Relaxed point defects in YBiO3 (R3c)

Each is one defect in a periodic cell, named by the atoms that it adds and removes. Nearby atoms may have rearranged, and its site needn't be the most stable one. Unless it was free, the lattice is the bulk crystal's, which may come from another functional.

One O vacancy (Bi12O35Y12, charge +2), relaxed in r2SCAN:
59
Lattice="6.0545 -6.9911 -5.0082 -3.0273 8.7389 -5.0082 6.0545 6.9911 5.0082" pbc="T T T"
Bi 3.133 1.554 -6.637
O 4.283 -0.199 -5.981
O 6.621 1.532 -5.894
O 4.042 3.951 -5.912
O 1.423 4.93 -5.939
O 7.439 5.076 -5.872
O 3.648 6.811 -5.869
Y 6.052 3.523 -5.057
Y 2.981 8.746 -4.994
Bi 6.126 0.036 -4.324
Bi 3.004 5.147 -4.303
O 8.092 -3.047 -3.387
O 4.678 -1.992 -3.409
O 2.384 -0.27 -3.35
O 8.363 -0.189 -3.395
O 5.027 2.216 -3.382
O 1.682 3.291 -3.38
O 7.733 3.284 -3.41
O -0.646 5.019 -3.4
O 5.417 5.05 -3.363
O 2.043 7.393 -3.36
O 8.014 7.786 -3.318
O -1.462 8.6 -3.331
O 4.68 8.63 -3.323
O 2.34 10.249 -3.333
Y 0.003 6.994 -2.581
Y 3.033 1.718 -2.496
Y 9.118 1.747 -2.536
Y 6.047 7.048 -2.512
Y 6.145 -3.299 -2.42
Bi 6.025 3.556 -1.856
Bi 3.047 -1.798 -1.847
Bi 9.139 -1.714 -1.815
Bi -0.004 3.488 -1.827
Bi 2.999 8.718 -1.797
O 10.157 0.393 -0.898
O 9.754 3.243 -0.885
O 3.68 3.283 -0.864
O 0.974 5.731 -0.884
O 7.077 5.676 -0.898
O 4.416 6.795 -0.863
O 3.735 13.703 -0.894
O 3.983 0.41 -0.836
O 7.501 1.517 -0.779
O 1.317 1.577 -0.784
O 6.748 8.478 -0.801
O 3.99 10.875 -0.81
Y 3.102 15.58 -0.102
Y 9.068 5.169 -0.028
Y 3.014 5.257 -0.041
Y 6.071 10.448 -0.025
Bi 9.045 1.708 0.657
Bi 3.024 1.795 0.71
Bi 6.074 6.969 0.689
Bi 3.04 12.119 0.687
O 8.09 3.81 1.608
O 4.657 5.037 1.646
O 5.083 9.158 1.651
Y 6.041 3.471 2.466

One O vacancy (Bi12O35Y12), loosely relaxed in r2SCAN:
59
Lattice="6.0545 -6.9911 -5.0082 -3.0273 8.7389 -5.0082 6.0545 6.9911 5.0082" pbc="T T T"
Y 3.074 5.347 -7.421
Bi 2.88 1.995 -6.932
O 6.671 1.523 -5.875
O 7.427 5.002 -5.86
O 4.565 -0.442 -5.84
O 4.021 3.976 -5.832
O 1.385 5.042 -5.829
O 3.66 6.789 -5.841
Y 3.027 -1.738 -5.018
Y 6.02 3.47 -5.02
Bi 6.105 -0.05 -4.366
Bi 9.023 5.209 -4.313
Bi 2.985 5.247 -4.249
O 8.019 7.44 -3.493
O -1.395 8.571 -3.45
O 8.55 -0.208 -3.357
O 1.658 3.309 -3.359
O 7.701 3.28 -3.375
O -0.63 5.047 -3.374
O 1.999 7.404 -3.37
O 4.658 8.537 -3.364
O 8.073 -3.022 -3.334
O 4.665 -2.001 -3.328
O 2.372 -0.244 -3.341
O 5.047 2.182 -3.339
O 5.407 5.019 -3.348
O 2.364 10.229 -3.342
Y 6.063 7 -2.551
Y 3.023 1.738 -2.532
Y 9.109 1.768 -2.519
Y -0.067 7.031 -2.535
Y 3.033 12.181 -2.521
Bi 3.018 -1.779 -1.82
Bi 9.152 -1.708 -1.821
Bi 6.042 3.501 -1.836
Bi 0.006 3.553 -1.822
Bi 3.011 8.687 -1.819
O 3.999 0.418 -0.85
O 10.141 0.465 -0.865
O 3.682 3.264 -0.872
O 9.712 3.282 -0.851
O 1.122 5.704 -0.895
O 7.069 5.705 -0.875
O 4.426 6.763 -0.877
O 6.647 8.558 -0.891
O 3.674 13.715 -0.887
O 7.457 1.513 -0.841
O 1.348 1.566 -0.843
O 4 10.893 -0.835
Y 6.033 0.006 -0.004
Y 3.078 5.225 -0.009
Y 6.024 10.504 -0.004
Bi 6.07 7.006 0.643
Bi 3 1.729 0.672
Bi 9.065 1.751 0.666
O 8.087 3.867 1.646
O 4.713 5.012 1.667
O 5.067 9.208 1.664
Y 6.092 6.889 4.926

One O vacancy (Bi12O35Y12, charge -2), loosely relaxed in r2SCAN:
59
Lattice="6.0545 -6.9911 -5.0082 -3.0273 8.7389 -5.0082 6.0545 6.9911 5.0082" pbc="T T T"
Bi 2.792 1.836 -6.862
O 1.308 5.008 -6.069
O 6.58 1.583 -5.924
O 3.942 3.98 -5.94
O 7.447 4.978 -5.874
O 3.66 6.819 -5.881
O 4.482 -0.281 -5.75
Y 5.962 3.516 -5.096
Bi 6.056 0.072 -4.309
Bi 3.025 5.254 -4.297
Bi 9.02 5.076 -4.249
O 7.618 3.235 -3.469
O 1.729 3.33 -3.524
O 5.281 5.06 -3.501
O 4.949 2.21 -3.426
O -0.591 5.048 -3.415
O 8.061 7.294 -3.442
O 1.834 7.432 -3.403
O -1.48 8.576 -3.371
O 8.145 -3.013 -3.273
O 4.713 -1.76 -3.289
O 2.32 -0.174 -3.344
O 8.691 -0.219 -3.299
O 4.477 8.221 -3.328
O 2.428 10.215 -3.339
Y 6.122 -3.288 -2.492
Y 2.937 1.783 -2.549
Y 6.021 6.933 -2.535
Y -0.128 7.028 -2.494
Y 3.148 12.124 -2.484
Y 9.066 1.777 -2.34
Bi 6.028 3.359 -1.86
Bi 9.226 -1.764 -1.807
Bi 3.064 -1.718 -1.768
Bi -0.202 3.556 -1.829
Bi 2.943 8.597 -1.838
O 9.751 3.723 -1.412
O 7.167 1.571 -1.184
O 4.105 0.505 -0.865
O 4.419 6.673 -0.859
O 1.425 1.433 -0.831
O 3.617 3.264 -0.847
O 7.069 5.666 -0.834
O 1.06 5.768 -0.816
O 6.631 8.443 -0.811
O 3.997 10.805 -0.801
O 3.72 13.629 -0.826
O 10.264 0.625 -0.721
Y 3.139 15.549 -0.076
Y 6.141 0.052 -0.013
Y 3.03 5.228 0.015
Y 9.077 5.232 0.023
Y 6.06 10.461 -0.042
Bi 3.075 1.692 0.652
Bi 6.054 6.926 0.705
Bi 9.914 1.784 1.244
O 5.075 9.166 1.649
O 8.132 4.03 1.736
O 4.744 4.892 1.686

One O vacancy (Bi12O35Y12, charge -4), loosely relaxed in r2SCAN:
59
Lattice="6.0545 -6.9911 -5.0082 -3.0273 8.7389 -5.0082 6.0545 6.9911 5.0082" pbc="T T T"
Bi 2.958 2.033 -6.7
O 3.979 3.994 -5.973
O 6.515 1.628 -5.927
O 7.495 4.934 -5.87
O 4.487 -0.361 -5.793
O 3.638 6.865 -5.792
O 1.346 5.332 -5.67
Y 0.056 3.522 -5.125
Y 5.953 3.575 -5.05
Bi 6.063 0.088 -4.347
Bi 8.997 5.08 -4.211
Bi 2.876 5.538 -4.158
O 8.077 7.018 -3.55
O 7.934 -3.106 -3.514
O 1.665 3.378 -3.481
O 1.797 7.41 -3.454
O 8.493 -0.272 -3.378
O 2.359 -0.098 -3.4
O 4.951 2.244 -3.421
O 7.629 3.131 -3.44
O -0.619 5.075 -3.409
O 5.518 5.053 -3.375
O -1.477 8.634 -3.356
Bi 7.084 10.357 -3.43
O 4.679 -1.759 -3.272
O 4.424 8.16 -3.274
O 2.435 10.203 -3.311
Y 2.946 1.849 -2.579
Y 6.117 7.001 -2.481
Y -0.161 7.065 -2.511
Y 3.145 12.124 -2.473
Y 6.065 -3.254 -2.411
Y 9.108 1.693 -2.336
Bi 9.258 -1.728 -1.86
Bi 6.08 3.395 -1.865
Bi -0.191 3.577 -1.883
Bi 3.009 -1.581 -1.783
Bi 3.005 8.696 -1.759
O 10.468 0.065 -1.457
O 9.742 3.62 -1.344
O 7.268 1.519 -1.129
O 4.063 10.67 -0.951
O 4.1 0.553 -0.893
O 1.389 1.35 -0.859
O 3.534 3.296 -0.924
O 1.071 5.849 -0.917
O 7.07 5.649 -0.807
O 4.437 6.727 -0.791
O 3.752 13.574 -0.773
O 6.703 8.418 -0.685
Y 6.109 0.118 0.013
Y 2.987 5.235 -0.036
Y 9.073 5.191 0.024
Y 3.01 15.507 -0.026
Bi 2.941 1.777 0.627
Bi 6.065 6.938 0.767
O 4.633 4.742 1.599
O 5.056 9.222 1.589
O 8.032 4.157 1.727

One O vacancy (Bi12O35Y12, charge -3, atomic moments summing to 0.8 μB), loosely relaxed in r2SCAN:
59
Lattice="6.0545 -6.9911 -5.0082 -3.0273 8.7389 -5.0082 6.0545 6.9911 5.0082" pbc="T T T"
O 4.573 1.675 -8.354
Bi 2.86 1.893 -6.759
O 6.541 1.598 -5.938
O 3.928 4.007 -5.89
O 7.465 4.989 -5.856
O 4.467 -0.336 -5.799
O 1.333 5.242 -5.75
O 3.621 6.851 -5.846
Y 5.956 3.553 -5.078
Bi 6.069 0.061 -4.354
Bi 9.012 5.069 -4.24
Bi 2.926 5.388 -4.235
O 7.975 -3.135 -3.508
O 7.67 3.156 -3.499
O 1.693 3.373 -3.499
Bi 6.881 10.434 -3.456
O 8.515 -0.271 -3.405
O 2.347 -0.129 -3.38
O 4.972 2.22 -3.437
O 5.491 5.033 -3.409
O -0.644 5.06 -3.416
O 1.82 7.431 -3.416
O 8.054 7.382 -3.387
O 4.676 -1.82 -3.291
O 4.467 8.182 -3.31
O 2.472 10.213 -3.308
Y 2.96 1.829 -2.574
Y 6.051 6.941 -2.469
Y -0.172 7.057 -2.53
Y 3.128 12.142 -2.462
Y 6.112 -3.281 -2.431
Y 9.108 1.704 -2.37
Bi 9.244 -1.701 -1.85
Bi 6.088 3.366 -1.88
Bi -0.19 3.58 -1.861
Bi 3.034 -1.617 -1.772
Bi 2.943 8.603 -1.825
O 10.389 0.102 -1.353
O 9.757 3.631 -1.362
O 7.25 1.509 -1.184
O 4.104 0.527 -0.901
O 1.408 1.426 -0.851
O 3.614 3.28 -0.923
O 1.054 5.814 -0.918
O 7.06 5.641 -0.796
O 4.42 6.698 -0.813
O 3.989 10.811 -0.775
O 3.714 13.645 -0.771
O 6.683 8.406 -0.705
Y 6.083 10.481 -0.083
Y 3.051 15.584 -0.06
Y 6.127 0.095 -0.014
Y 2.986 5.208 -0.037
Y 9.073 5.186 0.019
Bi 2.993 1.771 0.639
Bi 6.05 6.917 0.766
O 4.658 4.79 1.617
O 5.083 9.201 1.604
O 8.072 4.091 1.747

One O vacancy (Bi12O35Y12, charge -1, atomic moments summing to 0.7 μB), loosely relaxed in r2SCAN:
59
Lattice="6.0545 -6.9911 -5.0082 -3.0273 8.7389 -5.0082 6.0545 6.9911 5.0082" pbc="T T T"
Bi 2.836 1.907 -6.86
O 6.635 1.533 -5.884
O 3.979 3.946 -5.882
O 1.362 5.041 -5.888
O 7.437 4.982 -5.931
O 3.661 6.762 -5.862
O 4.545 -0.381 -5.772
Y 5.995 3.491 -5.072
Y 2.999 -1.673 -4.966
Bi 6.117 -0.011 -4.324
Bi 9 5.163 -4.329
Bi 3.047 5.29 -4.272
O 7.687 3.279 -3.468
O 5.361 5.058 -3.481
O 8.009 7.428 -3.472
O 8.633 -0.248 -3.369
O 4.98 2.21 -3.394
O 1.921 7.396 -3.376
O -1.435 8.564 -3.383
O 2.424 10.23 -3.38
O 8.111 -3.042 -3.29
O 4.708 -1.873 -3.274
O 2.333 -0.209 -3.298
O 1.618 3.308 -3.329
O -0.674 5.044 -3.339
O 4.557 8.329 -3.345
Y 6.043 6.944 -2.551
Y 6.088 -3.419 -2.458
Y 9.041 1.74 -2.469
Y 2.977 1.756 -2.508
Y -0.095 7.02 -2.493
Y 3.132 12.156 -2.538
Bi 6.067 3.357 -1.866
Bi 9.208 -1.764 -1.834
Bi -0.076 3.529 -1.81
Bi 2.998 8.63 -1.849
Bi 3.08 -1.741 -1.749
O 7.145 1.487 -1.269
O 10.229 0.565 -0.852
O 9.633 3.383 -0.928
O 4.406 6.719 -0.875
O 6.608 8.564 -0.873
O 3.674 13.703 -0.882
O 4.047 0.429 -0.841
O 1.389 1.533 -0.803
O 3.701 3.226 -0.833
O 1.095 5.693 -0.85
O 7.07 5.751 -0.824
O 4.016 10.894 -0.83
Y 3.102 15.612 -0.06
Y 6.135 0.034 -0.034
Y 3.066 5.195 -0.009
Y 6.03 10.516 0.016
Bi 3.078 1.689 0.686
Bi 6.023 7.008 0.661
Bi 9.574 1.952 0.829
O 8.194 3.934 1.716
O 4.752 4.952 1.652
O 5.013 9.232 1.663

One O vacancy (Bi12O35Y12, charge +1, atomic moments summing to 0.6 μB), loosely relaxed in r2SCAN:
59
Lattice="6.0545 -6.9911 -5.0082 -3.0273 8.7389 -5.0082 6.0545 6.9911 5.0082" pbc="T T T"
Y 3.084 5.348 -7.437
Bi 3.005 1.762 -6.812
O 4.377 -0.178 -5.898
O 6.681 1.538 -5.882
O 1.402 4.989 -5.879
O 7.442 5.04 -5.867
O 3.651 6.775 -5.858
O 4.042 3.951 -5.85
Y 6.051 3.501 -5.033
Y 3.008 8.732 -5.004
Bi 6.06 0.02 -4.355
Bi 3.004 5.191 -4.28
O 4.68 -2.003 -3.382
O 8.441 -0.205 -3.366
O 5.04 2.198 -3.361
O 1.663 3.281 -3.37
O 7.714 3.285 -3.381
O -0.639 5.024 -3.372
O 5.411 5.033 -3.353
O 2.029 7.403 -3.358
O 8.054 7.511 -3.391
O -1.409 8.554 -3.39
O 4.679 8.579 -3.351
O 8.084 -3.048 -3.349
O 2.387 -0.253 -3.348
O 2.365 10.246 -3.346
Y 3.029 1.728 -2.511
Y 9.105 1.752 -2.529
Y -0.017 7 -2.546
Y 6.049 7.016 -2.53
Bi 3.034 -1.784 -1.847
Bi 9.134 -1.716 -1.826
Bi -0.005 3.494 -1.835
Bi 6.037 3.526 -1.841
Bi 3.014 8.719 -1.809
O 10.154 0.442 -0.871
O 3.667 3.28 -0.863
O 9.723 3.283 -0.879
O 0.998 5.701 -0.872
O 7.065 5.679 -0.879
O 4.414 6.771 -0.866
O 6.714 8.508 -0.853
O 3.702 13.725 -0.892
O 4.011 0.415 -0.847
O 1.349 1.546 -0.82
O 7.486 1.523 -0.802
O 4.015 10.896 -0.84
Y 3.079 15.615 -0.074
Y 3.015 5.246 -0.019
Y 9.082 5.241 -0.031
Y 6.057 10.47 -0.017
Bi 3.023 1.753 0.684
Bi 9.073 1.757 0.658
Bi 6.058 6.976 0.665
Bi 3.02 12.163 0.686
O 8.083 3.86 1.61
O 4.679 5.03 1.649
O 5.06 9.174 1.641
Y 6.053 3.468 2.474

One interstitial Y atom (Bi12O36Y13, charge +3), loosely relaxed in r2SCAN:
61
Lattice="6.0545 -6.9911 -5.0082 -3.0273 8.7389 -5.0082 6.0545 6.9911 5.0082" pbc="T T T"
O 2.577 3.494 -8.431
Y 3.199 5.224 -6.954
Bi 3.126 1.615 -6.822
O 4.309 -0.22 -5.974
O 6.676 1.462 -5.77
O 1.404 5.097 -5.768
O 7.422 5.142 -5.835
O 4.041 3.817 -5.54
O 3.816 6.684 -5.393
Y 6.124 3.489 -4.913
Y 3.015 8.705 -4.871
Y 6.04 -3.495 -4.764
Bi 6.05 0.038 -4.217
Bi 3.077 5.162 -3.949
O 1.645 2.939 -3.754
O -0.494 5.088 -3.726
O 7.853 -3.075 -3.476
O 4.825 -2.204 -3.404
O 2.515 -0.319 -3.352
O 8.318 -0.154 -3.409
O 8.115 7.468 -3.428
O -1.299 8.495 -3.403
O 7.701 3.369 -3.252
O 2.29 10.234 -3.317
O 5.133 2.084 -3.243
O 5.309 4.966 -3.249
O 2.101 7.361 -3.169
O 4.681 8.669 -3.212
Bi -0.022 3.387 -2.563
Y 6.066 6.987 -2.624
Y 3.067 1.667 -2.483
Y 9.031 1.764 -2.526
Y 0.027 6.945 -2.481
Bi 3.039 -1.834 -1.8
Bi 9.207 -1.598 -1.774
Bi 6.01 3.493 -1.701
Bi 3.041 8.745 -1.682
O 10.171 0.329 -1.031
O 6.755 8.43 -1.022
O 4.007 10.987 -1.012
O 3.746 13.795 -0.964
O 3.66 3.284 -0.886
O 7.044 5.657 -0.889
O 4.402 6.771 -0.898
O 3.967 0.339 -0.767
O 7.495 1.495 -0.773
O 1.294 1.721 -0.797
O 9.949 3.223 -0.77
O 0.838 5.446 -0.775
Y 6.083 10.46 -0.518
Y 0.061 -0.011 -0.041
Y 2.992 5.248 -0.017
Y 9.045 5.225 -0.035
Bi 6.045 7.035 0.561
Bi 3.11 12.271 0.593
Bi 9.044 1.758 0.745
Bi 3.047 1.706 0.754
O 4.819 9.206 1.17
O 8.108 3.765 1.572
O 4.59 5.058 1.628
Y 6.015 3.492 2.405

One interstitial Y atom (Bi12O36Y13, charge +1), loosely relaxed in r2SCAN:
61
Lattice="6.0545 -6.9911 -5.0082 -3.0273 8.7389 -5.0082 6.0545 6.9911 5.0082" pbc="T T T"
O 2.57 3.407 -8.564
Y 2.77 5.374 -7.413
Bi 3.038 1.668 -6.735
O 4.381 3.781 -6.512
O 6.698 1.472 -5.99
O 4.271 -0.147 -5.871
O 7.503 5.051 -5.903
O 3.659 6.664 -5.784
O 1.412 4.933 -5.718
Y 6.08 3.475 -5.186
Y 8.956 8.556 -5.084
Y 3.121 8.619 -4.938
Bi 5.899 0.105 -4.303
Bi 9.018 5.042 -4.213
Bi 2.996 5.242 -4.113
O 4.898 2.208 -3.668
Y -1.2 10.509 -3.708
O 7.873 3.183 -3.628
O 5.537 5.141 -3.588
O 7.8 -2.979 -3.469
O 4.623 -1.795 -3.371
O 8.433 -0.253 -3.385
O -1.47 8.361 -3.351
O 2.304 -0.19 -3.349
O 1.532 3.308 -3.269
O -0.802 4.89 -3.276
O 2.086 7.122 -3.326
O 8.018 7.526 -3.295
O 4.675 8.495 -3.246
O 2.523 10.088 -3.139
Y 9.044 1.655 -2.511
Y 2.964 1.799 -2.5
Y -0.034 6.866 -2.529
Y 6.053 6.998 -2.475
Y 3.169 12.207 -2.389
Bi 6.064 3.641 -2.02
Bi 8.988 -1.868 -1.895
Bi 2.936 -1.573 -1.782
Bi -0.091 3.379 -1.715
Bi 3.055 8.681 -1.612
O 3.74 3.825 -1.538
O 4.334 0.674 -1.001
O 10.029 0.311 -0.862
O 1.303 1.432 -0.855
O 9.645 3.235 -0.851
O 7.001 5.545 -0.882
O 0.803 5.629 -0.858
O 3.787 13.75 -0.927
O 7.512 1.376 -0.804
O 4.39 6.767 -0.81
O 6.7 8.416 -0.704
O 4.007 10.813 -0.745
Y 2.825 5.339 -0.103
Y 9.03 5.192 0.012
Y 6.054 10.413 0.092
Bi 4.478 2.589 0.289
Bi 9.096 1.656 0.67
Bi 5.975 6.932 0.751
O 4.553 4.771 1.57
O 5.046 9.005 1.704
O 8.193 3.95 1.766

One interstitial Y atom (Bi12O36Y13, charge +2, atomic moments summing to 0.8 μB), loosely relaxed in r2SCAN:
61
Lattice="6.0545 -6.9911 -5.0082 -3.0273 8.7389 -5.0082 6.0545 6.9911 5.0082" pbc="T T T"
O 2.564 3.415 -8.424
Bi 3.178 1.735 -6.821
Y 3.197 5.249 -6.734
O 1.147 5.008 -6.201
O 4.236 3.518 -5.971
O 4.426 -0.179 -5.882
O 3.981 7.063 -5.86
O 7.467 4.997 -5.802
O 6.784 1.424 -5.75
Y 6.131 3.416 -4.928
Y 3.023 8.77 -4.929
Y 6.038 -3.531 -4.649
Bi 6.048 -0.026 -4.199
O 1.713 3.024 -3.694
O -0.347 5.111 -3.681
O 8.059 7.312 -3.591
Bi 3.005 5.174 -3.522
O 7.82 -3.072 -3.394
O 4.813 -2.149 -3.422
O 2.478 -0.272 -3.425
O 8.425 -0.152 -3.359
O -1.338 8.42 -3.414
O 5.248 4.994 -3.319
O 4.688 8.656 -3.277
O 2.262 10.204 -3.287
O 5.098 2.126 -3.232
O 7.672 3.393 -3.188
O 2.159 7.302 -3.247
Y 6.091 7.001 -2.638
Y 3.068 1.621 -2.455
Y 9.045 1.809 -2.477
Bi 0.033 3.438 -2.451
Y 0.048 6.975 -2.454
Bi 2.995 -1.899 -1.84
Bi 9.106 -1.563 -1.764
Bi 6.018 3.499 -1.674
Bi 3.098 8.78 -1.683
O 6.691 8.419 -1.018
O 4.022 10.915 -1.046
O 3.688 13.75 -0.971
O 10.059 0.421 -0.903
O 7.059 5.655 -0.934
O 4.396 6.733 -0.93
O 1.265 1.686 -0.783
O 3.614 3.231 -0.816
O 3.976 0.385 -0.738
O 7.448 1.65 -0.738
O 9.966 3.263 -0.75
O 0.834 5.448 -0.704
Y 6.046 10.412 -0.444
Y 9.07 5.275 -0.059
Y 3.015 5.227 0.004
Bi 6.036 6.949 0.559
Bi 3.036 12.302 0.618
Bi 3.026 1.705 0.782
Bi 9.039 1.798 0.796
O 4.857 9.234 1.304
O 8.045 3.87 1.536
O 4.666 5.026 1.522
Y 5.98 3.483 2.417
Y 6.063 6.943 4.951

One interstitial O atom (Bi12O37Y12, charge -2), loosely relaxed in r2SCAN:
61
Lattice="6.0545 -6.9911 -5.0082 -3.0273 8.7389 -5.0082 6.0545 6.9911 5.0082" pbc="T T T"
Y 3.07 1.857 -9.815
O 4.559 1.605 -8.076
O 1.969 3.052 -7.97
Bi 2.917 1.69 -6.558
O 3.992 3.88 -5.913
O 1.365 5.064 -5.861
O 3.711 6.738 -5.916
O 7.446 5.044 -5.846
O 4.494 -0.178 -5.687
Y 6.049 3.487 -5.087
O 6.699 -4.589 -4.61
Bi 2.958 5.216 -4.389
Bi 9.09 5.311 -4.276
Bi 5.758 -0.026 -3.83
O 4.997 2.166 -3.586
O 4.921 8.513 -3.627
O 2.443 -0.128 -3.516
O 1.725 3.234 -3.541
O 1.968 7.531 -3.467
O 4.721 -1.981 -3.445
O 5.44 4.997 -3.412
O -0.633 5.085 -3.355
O 2.581 10.314 -3.407
O 7.657 3.241 -3.336
O 8.121 7.321 -3.277
O 8.162 -3.016 -3.154
O 8.476 -0.212 -3.232
Y 5.996 -3.62 -2.61
Y 3.068 1.795 -2.549
Y 9.135 1.786 -2.472
Y 6.055 6.941 -2.533
Y 0.011 7.052 -2.356
Bi 2.964 -1.443 -1.794
O 4.703 0.214 -1.757
Bi 6.131 3.569 -1.834
Bi 2.939 8.853 -1.845
Bi 9.108 -1.729 -1.689
Bi 0.006 3.632 -1.689
O 9.925 3.461 -1.061
O 0.902 8.722 -1.059
O 7.095 5.5 -1.019
O 2.044 0.601 -0.881
O 7.482 1.623 -0.87
O 0.991 5.524 -0.929
O 4.421 6.643 -0.852
O 6.57 8.458 -0.871
O 4.02 10.94 -0.857
O 3.382 3.242 -0.814
O 3.618 13.815 -0.753
O 10.165 0.582 -0.74
Y 6.118 -0.004 -0.089
Y 9.069 5.211 -0.028
Y 6.043 10.499 0
Y 2.952 5.279 0.084
Bi 5.95 7.038 0.721
Bi 9.021 1.627 0.81
Bi 2.696 1.924 0.817
O 5.025 8.998 1.487
O 8.025 4.11 1.658
O 4.653 5.038 1.697
Y 6.09 3.564 2.517

One interstitial O atom (Bi12O37Y12), loosely relaxed in r2SCAN:
61
Lattice="6.0545 -6.9911 -5.0082 -3.0273 8.7389 -5.0082 6.0545 6.9911 5.0082" pbc="T T T"
O 2.335 3.242 -8.327
Y 2.961 5.217 -7.469
Bi 2.97 1.715 -6.84
O 4.437 -0.3 -5.896
O 6.644 1.546 -5.916
O 7.392 5.013 -5.871
O 3.698 6.734 -5.856
O 3.91 3.854 -5.779
O 1.316 5.08 -5.832
Y 5.994 3.476 -5.04
Bi 6.095 -0.067 -4.431
Bi 2.985 5.237 -4.293
Bi 9.031 5.234 -4.341
O 7.336 -2.865 -4.139
O 2.35 -0.215 -3.421
O 5.071 2.136 -3.37
O 1.648 3.287 -3.384
O 7.684 3.257 -3.4
O -0.661 5.006 -3.376
O 5.379 4.997 -3.351
O 8.027 7.399 -3.388
O 1.964 7.479 -3.447
O -1.42 8.519 -3.397
O 4.65 8.505 -3.394
O 2.38 10.269 -3.424
O 4.596 -1.965 -3.33
O 8.476 -0.276 -3.328
O 8.238 -3.371 -3.039
Y 3.03 1.735 -2.586
Y 9.09 1.756 -2.551
Y -0.031 6.986 -2.59
Y 6.019 6.973 -2.526
Bi 2.977 8.726 -1.879
Bi 2.99 -1.742 -1.847
Bi 0.042 3.513 -1.828
Bi 6.047 3.457 -1.849
Bi 9.2 -1.632 -1.708
O 4.067 0.384 -0.957
O 1.118 5.787 -1.033
O 10.095 0.428 -0.882
O 1.4 1.455 -0.945
O 7.459 1.507 -0.89
O 3.688 3.245 -0.869
O 9.716 3.254 -0.865
O 7.047 5.681 -0.87
O 4.396 6.8 -0.873
O 6.701 8.532 -0.874
O 3.996 10.906 -0.874
O 3.576 13.756 -0.866
Y 6.079 -0.038 -0.074
Y 0.002 0.005 -0.013
Y 3.068 5.238 -0.029
Y 9.068 5.221 -0.033
Y 6.011 10.491 -0.018
Bi 3.069 1.627 0.593
Bi 9.047 1.758 0.672
Bi 6.079 7.005 0.674
O 8.037 3.897 1.62
O 4.662 5.047 1.675
O 5.067 9.173 1.657
Y 6.024 3.475 2.479

One interstitial O atom (Bi12O37Y12, charge +2), loosely relaxed in r2SCAN:
61
Lattice="6.0545 -6.9911 -5.0082 -3.0273 8.7389 -5.0082 6.0545 6.9911 5.0082" pbc="T T T"
Y 3.038 1.74 -9.991
O 2.352 3.186 -8.282
O 5.246 4.481 -7.931
Y 2.971 5.165 -7.419
Bi 2.861 1.741 -6.695
O 4.458 -0.256 -5.861
O 6.694 1.504 -5.811
O 1.295 5.091 -5.844
O 7.401 5.057 -5.825
O 3.724 6.658 -5.783
O 3.789 3.764 -5.677
Y 5.966 3.502 -5.091
Y 3.084 8.625 -5.031
Bi 6.08 -0.03 -4.323
Bi 9.025 5.241 -4.343
Bi 2.97 5.203 -4.203
O 2.326 -0.222 -3.45
O -1.03 8.685 -3.546
O 2.013 10.269 -3.472
O 7.996 -2.886 -3.384
O 4.597 -2.082 -3.359
O 8.481 -0.23 -3.384
O 5.061 2.161 -3.352
O 1.637 3.241 -3.354
O 7.651 3.276 -3.399
O 5.345 5.009 -3.358
O 8.122 7.38 -3.372
O -0.595 5.012 -3.329
O 2.053 7.426 -3.325
O 4.631 8.624 -3.33
Y 3.032 1.705 -2.598
Y 9.096 1.776 -2.581
Y 6.033 6.986 -2.576
Y 0.029 6.979 -2.497
Y 2.93 12.187 -2.535
Bi 2.973 -1.857 -1.852
Bi 6.098 3.449 -1.861
Bi 0.01 3.511 -1.827
Bi 9.223 -1.556 -1.742
Bi 3.022 8.645 -1.738
O 4.096 0.322 -0.954
O 10.129 0.41 -0.924
O 1.464 1.448 -0.865
O 7.452 1.485 -0.867
O 9.686 3.267 -0.915
O 1.083 5.676 -0.86
O 7.042 5.727 -0.903
O 4.384 6.893 -0.925
O 6.808 8.563 -0.897
O 3.996 10.906 -0.914
O 3.576 13.753 -0.878
O 3.619 3.173 -0.717
Y 9.087 5.234 -0.067
Y 3.115 5.281 -0.053
Y 5.997 10.512 -0.021
Bi 3.121 1.492 0.539
Bi 9.038 1.817 0.673
Bi 6.15 6.99 0.709
O 7.984 3.866 1.579
O 5.068 9.18 1.623
O 4.677 5.079 1.656

One interstitial O atom (Bi12O37Y12, charge -1, atomic moments summing to 0.9 μB), relaxed in r2SCAN:
61
Lattice="6.0545 -6.9911 -5.0082 -3.0273 8.7389 -5.0082 6.0545 6.9911 5.0082" pbc="T T T"
O 2.392 3.299 -8.339
Bi 2.945 1.796 -6.854
O 6.47 1.655 -6.007
O 4.57 -0.473 -5.907
O 3.956 3.933 -5.882
O 1.344 5.033 -5.919
O 3.679 6.777 -5.931
O 7.447 4.991 -5.845
Y 3.057 -1.798 -4.97
Y 5.988 3.53 -5.043
O 6.805 -2.742 -4.824
Bi 6.152 -0.012 -4.469
Bi 2.957 5.255 -4.418
O 2.234 10.397 -3.576
O 1.876 7.495 -3.55
O 2.349 -0.247 -3.392
O 5.028 2.156 -3.38
O 7.672 3.175 -3.367
O 1.641 3.292 -3.377
O -0.664 5.018 -3.426
O 7.979 7.495 -3.364
O 4.555 8.398 -3.366
O -1.478 8.484 -3.399
O 5.427 5.005 -3.339
O 4.619 -1.878 -3.248
O 8.463 -0.314 -3.235
O 8.427 -3.25 -3.055
Y 6.167 -3.407 -2.68
Y -0.104 6.975 -2.647
Y 3.006 1.714 -2.544
Y 9.072 1.685 -2.475
Y 6.014 6.984 -2.494
Y 3.049 12.147 -2.49
Bi 3.064 -1.774 -1.763
Bi 6.037 3.464 -1.846
Bi 9.225 -1.779 -1.658
Bi 0.025 3.353 -1.747
Bi 2.826 8.255 -1.718
O 1.147 1.541 -1.117
O 1.59 6.385 -1.105
O 4.009 0.396 -0.93
O 6.691 8.526 -0.871
O 10.101 0.451 -0.815
O 7.483 1.561 -0.804
O 3.649 3.209 -0.834
O 9.82 3.212 -0.776
O 7.082 5.649 -0.836
O 4.383 6.717 -0.827
O 4.002 10.911 -0.798
O 3.593 13.725 -0.808
Y 6.076 0.009 -0.043
Y 6.015 10.469 -0.005
Y 2.963 5.12 0.123
Bi 3.196 1.717 0.739
Bi 6.088 6.928 0.725
Bi 3.039 12.187 0.708
Bi 9.104 1.705 0.752
O 8.106 3.862 1.683
O 4.779 5.072 1.715
O 5.023 9.132 1.664
Y 6.061 6.969 4.978
